Relaxed surfaces of Zr4BN2 (Cmcm)

Miller indices refer to the conventional cell with roughly a = 3.3 Å, b = 10.8 Å, c = 11.2 Å. A slab's termination, or an adsorbate's site, needn't be the most stable one. Unless it was free, the lattice is the bulk crystal's, which may come from another functional.

A (012) slab (10 B, 20 N and 40 Zr atoms), relaxed in r2SCAN with the first 28 atoms held:
70
Lattice="3.3276 0 0 0 24.2066 0 0 0 27.9285" pbc="T T F"
N 0 20.274 11.691
N 1.664 17.429 11.81
B 0 14.155 12.456
Zr 1.664 2.554 12.717
Zr 1.664 5.96 12.793
N 0 7.516 12.95
Zr 1.664 9.13 12.99
N 0 10.743 13.03
Zr 0 18.451 12.995
Zr 1.664 21.233 12.99
Zr 0 24.015 12.985
Zr 1.664 12.299 13.186
Zr 1.664 15.705 13.262
B 0 4.104 13.523
N 1.664 0.83 14.169
N 0 22.192 14.288
B 1.664 18.918 14.934
Zr 0 7.317 15.195
Zr 0 10.722 15.271
N 1.664 12.279 15.428
Zr 0 1.789 15.468
Zr 1.664 4.571 15.463
Zr 0 13.892 15.468
N 1.664 15.505 15.508
Zr 1.664 23.213 15.473
Zr 0 17.062 15.664
Zr 0 20.467 15.74
B 1.664 8.866 16.001
Zr 1.664 17.27 7.821
Zr 1.664 20.647 7.842
N 0 22.071 7.894
N 0 1.104 8.067
B 0 4.461 8.112
Zr 0 14.471 8.086
Zr 1.664 2.66 8.226
Zr 1.664 23.728 8.252
Zr 1.664 5.989 8.368
B 0 18.682 8.741
N 1.664 15.471 9.156
N 0 12.866 9.41
Zr 0 21.942 10.241
Zr 0 1.141 10.343
N 1.664 2.708 10.426
Zr 0 16.544 10.43
Zr 0 4.33 10.524
N 1.664 5.939 10.527
Zr 1.664 13.705 10.529
Zr 1.664 19.247 10.506
B 1.664 9.317 10.565
Zr 0 7.594 10.704
Zr 0 10.959 10.723
B 1.664 23.521 10.992
N 0 5.582 16.674
N 1.664 2.761 16.815
B 0 23.737 17.252
Zr 1.664 12.143 17.62
Zr 1.664 18.684 17.735
Zr 1.664 15.529 17.782
Zr 0 3.768 17.948
Zr 0 9.372 17.916
N 0 17.116 17.93
Zr 1.664 6.625 17.954
B 0 13.735 17.999
Zr 1.664 0.974 18.119
N 0 20.357 18.082
Zr 1.664 21.782 18.122
N 1.664 10.422 19.12
N 0 7.55 19.307
Zr 1.664 8.583 20.347
Zr 0 11.257 20.267

A (131) slab (10 B, 20 N and 40 Zr atoms), relaxed in r2SCAN with the first 27 atoms held:
70
Lattice="7.3304 0 0 2.2659 11.4359 0 0 0 26.6417" pbc="T T F"
Zr 7.863 9.359 11.274
N 5.669 10.002 11.651
Zr 3.472 10.52 11.999
Zr 2.658 4.738 12.289
B 4.75 6.278 12.29
Zr 7.163 6.284 12.262
N 7.792 4.123 12.39
N 3.403 2.639 12.539
Zr 5.597 3.381 12.464
B 6.444 0.484 12.639
Zr 1.206 2.024 12.64
Zr 4.032 0.478 12.667
Zr 2.658 7.678 12.93
N 7.792 8.196 13.278
Zr 5.597 8.839 13.655
N 3.403 9.483 14.032
Zr 8.536 10 14.38
Zr 4.897 5.765 14.643
Zr 7.723 4.219 14.67
B 2.484 5.759 14.671
Zr 3.331 2.862 14.845
N 5.526 3.604 14.771
N 1.137 2.119 14.92
Zr 6.27 1.504 15.021
Zr 4.032 11.394 15.048
B 6.444 11.401 15.02
Zr 7.723 7.159 15.311
Zr 4.367 7.315 7.584
N 7.912 3.724 7.676
N 5.018 5.174 7.672
Zr 7.239 5.806 7.692
B 1.999 7.429 7.662
Zr 1.32 1.712 7.878
B 3.517 2.157 7.892
Zr 2.793 4.449 7.873
Zr 5.688 3.152 7.968
Zr 7.209 8.637 8.28
N 4.969 9.202 8.511
Zr 2.726 9.761 8.963
N 7.874 10.461 9.241
Zr 5.705 11.02 9.506
Zr 2.119 6.803 9.925
N 2.752 4.627 10.044
Zr 4.952 5.279 9.996
B 7.022 6.87 9.951
Zr 7.87 3.883 10.103
Zr 6.279 0.94 10.197
B 1.362 0.999 10.167
N 5.67 3.154 10.158
Zr 3.446 2.509 10.261
Zr 4.949 8.184 10.608
N 2.734 8.728 10.907
N 5.548 7.671 15.662
Zr 3.36 8.365 16.032
N 8.516 8.982 16.44
Zr 6.285 9.513 16.721
Zr 5.463 3.627 16.983
Zr 1.096 2.412 17.087
B 7.564 5.068 17.134
Zr 2.667 5.244 17.102
N 3.274 3.07 17.228
Zr 3.987 0.988 17.331
N 6.21 1.603 17.376
B 4.202 10.745 17.362
Zr 9.165 10.92 17.445
Zr 5.526 6.634 17.588
N 3.368 7.239 18.079
Zr 8.406 7.975 18.329
N 6.215 8.273 18.694
Zr 4.227 9.02 18.962
